Relaxed point defects in Hg2CdS3 (Cc)

Each is one defect in a periodic cell, named by the atoms that it adds and removes. Nearby atoms may have rearranged, and its site needn't be the most stable one. Unless it was free, the lattice is the bulk crystal's, which may come from another functional.

Cd in place of one S atom (Cd9Hg16S23, charge +4), relaxed in r2SCAN+rVV10:
48
Lattice="6.0081 -6.2342 -6.7921 6.0081 6.2342 -6.7921 8.391 -6.2342 6.7931" pbc="T T T"
Hg 10.976 -1.086 -10.243
S 9.718 -3.184 -9.466
S 13.319 -1.113 -9.353
S 9.575 0.84 -9.359
Hg 9.88 -2.594 -7.092
Hg 16.41 -3.155 -6.9
Hg 13.259 -5.224 -6.849
Cd 13.291 -1.179 -6.81
Hg 9.719 1.236 -6.834
S 15.667 -5.337 -6.006
S 12.026 -3.192 -5.986
S 12.068 0.914 -6.04
S 8.351 3.13 -5.991
S 8.389 -1.033 -5.899
Cd 7.008 -2.831 -4.831
Cd 15.59 -5.292 -3.5
Hg 12.015 -3.191 -3.471
Cd 12.055 0.954 -3.527
Hg 8.557 3.09 -3.464
Hg 15.719 -9.288 -3.431
Hg 4.124 -3.18 -3.402
Cd 4.923 0.982 -3.449
Hg 11.873 -7.342 -3.326
Hg 8.611 -0.971 -2.796
S 14.364 -7.319 -2.727
S 14.443 -3.234 -2.662
S 10.901 -9.498 -2.565
Cd 8.436 -5.165 -2.623
S 3.526 -0.931 -2.62
S 7.262 1.068 -2.595
S 10.877 -5.212 -2.525
S 11.02 -1.093 -2.506
S 7.119 -3.087 -2.398
Hg 13.794 -11.411 -0.28
Cd 14.45 -7.104 -0.292
Hg 14.333 -3.156 -0.174
Cd 3.885 -1.486 -0.245
Cd 10.897 -1.156 0.03
Hg 10.942 -5.288 0.053
Hg 7.247 -3.116 0.516
S 13.195 -9.234 0.797
S 13.31 -5.217 0.843
S 9.696 -3.203 0.805
S 13.305 -1.073 0.822
S 9.639 -7.275 0.873
S 6.008 -0.999 0.879
Hg 9.398 -7.3 3.438
S 8.437 -5.121 4.145

Cd in place of one S atom (Cd9Hg16S23, charge -2), loosely relaxed in r2SCAN+rVV10:
48
Lattice="6.0081 -6.2342 -6.7921 6.0081 6.2342 -6.7921 8.391 -6.2342 6.7931" pbc="T T T"
Hg 10.739 -1.037 -9.893
S 13.273 -0.986 -9.261
S 9.743 -3.227 -9.242
S 9.667 1.113 -9.239
Hg 13.113 -5.182 -6.834
Hg 16.865 -3.2 -6.816
Hg 6.051 -5.311 -6.691
Hg 8.265 -2.735 -6.725
Cd 13.484 -1.041 -6.744
Hg 8.266 0.636 -6.733
Hg 6.051 3.224 -6.68
S 8.505 3.193 -5.958
S 8.492 -5.285 -5.931
S 15.566 -5.181 -5.939
S 12.029 -3 -5.949
S 12.024 0.903 -5.918
Cd 10.32 -1.059 -5.637
Hg 8.528 -0.99 -3.701
Hg 4.871 -3.192 -3.458
Cd 4.878 1.044 -3.489
Hg 8.319 3.154 -3.456
Hg 15.799 -9.331 -3.371
Hg 11.888 -7.293 -3.409
Cd 8.408 -5.177 -3.434
Cd 15.723 -5.183 -3.402
Hg 12.094 -3.055 -3.369
Cd 12.131 1.037 -3.369
S 14.377 -7.259 -2.806
S 10.801 -9.413 -2.587
S 10.824 -5.15 -2.582
S 7.292 -3.06 -2.593
S 3.726 -1.033 -2.613
S 7.252 1.008 -2.571
S 14.509 -3.147 -2.491
S 11.045 -0.994 -2.322
Cd 14.451 -7.283 -0.256
Hg 7.097 -3.183 -0.079
Cd 3.643 -1.031 -0.087
Hg 10.849 -5.112 -0.008
Cd 10.807 -1.046 0.159
S 13.263 -9.321 0.762
S 13.265 -5.237 0.767
S 9.547 -3.133 0.846
S 6.015 -1.062 0.811
S 9.808 -7.278 0.896
S 13.187 -1.043 1.049
Hg 9.655 -7.271 3.488
S 8.501 -5.159 4.293

Cd in place of one S atom (Cd9Hg16S23, charge -4), relaxed in r2SCAN+rVV10:
48
Lattice="6.0081 -6.2342 -6.7921 6.0081 6.2342 -6.7921 8.391 -6.2342 6.7931" pbc="T T T"
Hg 14.228 -3.188 -10.103
Hg 10.678 -1.057 -9.719
S 9.607 -3.306 -9.398
S 9.558 1.196 -9.344
S 13.253 -0.991 -9.215
Cd 6.173 -0.975 -6.938
Cd 8.434 0.731 -6.884
Hg 13.002 -5.151 -6.815
Hg 5.977 -5.232 -6.668
Hg 16.742 -3.228 -6.726
Hg 8.132 -2.874 -6.734
Hg 10.4 -1.207 -6.656
Cd 13.387 -0.938 -6.648
Hg 6.014 3.228 -6.595
S 8.459 -5.391 -5.899
S 15.534 -5.277 -5.943
S 8.474 3.089 -5.868
S 19.214 -7.243 -5.672
S 12.247 -3.065 -5.749
Hg 8.53 -0.809 -4.339
Hg 11.792 -7.347 -3.459
Hg 5.003 -3.19 -3.473
Cd 4.854 0.964 -3.46
Hg 15.618 -9.27 -3.394
Cd 8.369 -5.163 -3.398
Cd 15.575 -5.18 -3.431
Cd 12.035 1.014 -3.365
Hg 11.986 -3.013 -3.235
S 14.25 -7.231 -2.738
S 7.386 -2.957 -2.678
S 3.667 -1.099 -2.57
S 10.725 -9.429 -2.521
S 10.784 -5.192 -2.542
S 7.181 0.919 -2.503
S 14.45 -3.139 -2.409
S 10.818 -0.97 -2.413
Hg 7.221 -3.185 -0.203
Hg 10.818 -5.118 0.039
Cd 3.641 -1.144 -0.049
Cd 10.908 -1.009 0.067
S 13.156 -9.259 0.737
S 13.231 -5.234 0.795
S 9.625 -3.048 0.825
S 6.014 -1.111 0.795
S 9.743 -7.262 0.933
S 6.118 -5.108 0.928
Hg 9.602 -7.278 3.523
S 8.421 -5.166 4.315

Cd in place of one S atom (Cd9Hg16S23, charge -1, atomic moments summing to 0.6 μB), relaxed in r2SCAN+rVV10:
48
Lattice="6.0081 -6.2342 -6.7921 6.0081 6.2342 -6.7921 8.391 -6.2342 6.7931" pbc="T T T"
Hg 14.37 -3.011 -10.227
Hg 10.68 -1.05 -9.981
S 13.203 -0.984 -9.266
S 9.694 -3.213 -9.208
S 9.63 1.086 -9.209
Hg 13.108 -5.172 -6.853
Cd 6.219 -1.048 -6.934
Cd 13.457 -1.037 -6.755
Hg 6.01 -5.316 -6.7
Hg 6.015 3.244 -6.69
Hg 8.39 -2.857 -6.588
Hg 8.393 0.765 -6.6
S 15.566 -5.159 -5.981
S 11.988 -2.994 -5.97
S 8.439 -5.391 -5.92
S 11.986 0.909 -5.94
S 8.456 3.302 -5.948
Cd 10.284 -1.05 -5.617
Hg 8.461 -1.02 -3.525
Cd 4.855 1.084 -3.482
Cd 8.418 -5.225 -3.424
Cd 15.719 -5.182 -3.445
Hg 4.793 -3.206 -3.44
Hg 12.159 -3.166 -3.41
Cd 12.135 1.075 -3.404
Hg 11.991 -7.291 -3.335
S 14.46 -7.261 -2.688
S 10.818 -9.396 -2.58
S 10.826 -5.172 -2.573
S 7.259 -3.111 -2.616
S 3.724 -1.016 -2.639
S 7.254 1.054 -2.604
S 14.522 -3.14 -2.5
S 10.974 -1.025 -2.499
Hg 7.09 -3.17 -0.081
Cd 3.727 -1.027 -0.129
Hg 10.91 -9.408 -0.014
Hg 10.901 -5.146 0.009
Cd 10.714 -1.041 0.027
S 13.314 -9.301 0.781
S 13.318 -5.247 0.774
S 9.55 -3.154 0.799
S 9.789 -7.281 0.878
S 6.059 -1.051 0.854
S 13.077 -1.039 0.969
Hg 9.777 -3.118 3.359
Hg 9.643 -7.25 3.463
S 8.48 -5.158 4.288
